Relaxed surfaces of CuBe2 (Fd-3m)

Miller indices refer to the conventional cell with roughly a = 5.9 Å. A slab's termination, or an adsorbate's site, needn't be the most stable one. Unless it was free, the lattice is the bulk crystal's, which may come from another functional.

A (210) slab (64 Be and 32 Cu atoms), relaxed in r2SCAN:
96
Lattice="7.3024 0 0 -2.4341 10.8858 0 0 0 24.8059" pbc="T T F"
Be 6.622 0.212 7.194
Be 0.435 10.785 7.187
Cu 2.468 9.617 7.53
Be 4.795 1.126 7.604
Cu -0.059 4.086 7.695
Be 5.045 9.31 7.693
Be 2.416 4.128 7.856
Be 0.059 6.486 7.858
Cu 4.756 3.478 8.2
Cu 0.048 8.829 8.153
Be 2.977 1.943 8.298
Be 1.902 7.347 8.311
Be 6.567 1.937 8.373
Be 5.51 7.323 8.417
Cu 1.197 0.301 8.665
Cu 3.687 5.763 8.85
Be 1.187 2.732 9.036
Be 5.977 5.409 9.008
Be 3.691 8.206 9.007
Be 3.66 0.044 9.086
Cu 1.258 5.248 9.423
Cu 3.685 10.64 9.467
Be 3.034 3.528 9.748
Be -1.791 8.974 9.721
Be 1.842 8.983 9.71
Be -0.653 3.513 9.78
Cu 4.833 1.852 10.113
Cu 0.017 7.33 10.135
Be -0.011 1.615 10.377
Be 4.865 4.348 10.437
Be 2.461 7.084 10.387
Be 0.013 9.79 10.396
Cu 2.403 1.362 10.701
Cu 4.887 6.824 10.765
Be -0.603 5.201 11.045
Be 3.044 5.169 11.096
Be -1.815 10.614 11.068
Be 1.827 10.601 11.081
Cu 1.207 3.549 11.391
Cu 3.654 8.977 11.4
Be 6.089 0.533 11.749
Be 3.653 3.252 11.738
Be -1.211 8.708 11.724
Be 1.227 6.01 11.755
Cu 6.077 2.992 12.058
Cu 1.232 8.443 12.088
Be 0.6 1.359 12.396
Be 4.253 1.35 12.403
Be -0.601 6.814 12.403
Be 3.052 6.805 12.41
Cu 4.877 5.173 12.748
Cu -0.015 10.607 12.718
Be 2.424 2.154 13.051
Be -0.002 4.913 13.068
Be 4.864 7.632 13.057
Be 2.428 10.342 13.082
Cu 2.444 4.616 13.415
Cu 4.865 10.073 13.406
Be 0.607 2.995 13.71
Be -0.61 8.449 13.725
Be 3.032 8.436 13.738
Be 4.255 2.963 13.761
Cu 6.066 1.341 14.041
Cu 1.248 6.803 14.105
Be 1.19 1.08 14.419
Be 6.088 3.816 14.369
Be 3.663 6.55 14.429
Be 1.204 9.26 14.41
Cu 3.634 0.834 14.671
Cu -1.181 6.313 14.693
Be 4.305 4.651 15.026
Be 0.618 4.636 15.058
Be -0.625 10.067 15.096
Be 3.008 10.076 15.085
Cu 4.834 8.41 15.339
Cu 2.393 2.917 15.383
Be -0.008 8.12 15.72
Be 4.976 2.755 15.798
Be 2.464 5.433 15.769
Be 4.828 10.844 15.799
Cu -0.036 2.402 15.956
Cu 2.454 7.864 16.141
Be 5.444 0.841 16.389
Be 4.386 6.228 16.433
Be 1.75 0.817 16.495
Be 0.674 6.221 16.508
Cu 6.198 4.686 16.606
Cu 1.169 10.221 16.653
Be 3.592 1.678 16.947
Be 1.235 4.037 16.95
Cu 3.711 4.078 17.111
Be 3.474 9.74 17.112
Be -1.144 7.038 17.202
Cu -1.251 9.433 17.276
Be 4.332 7.952 17.612
Be 0.782 8.265 17.619
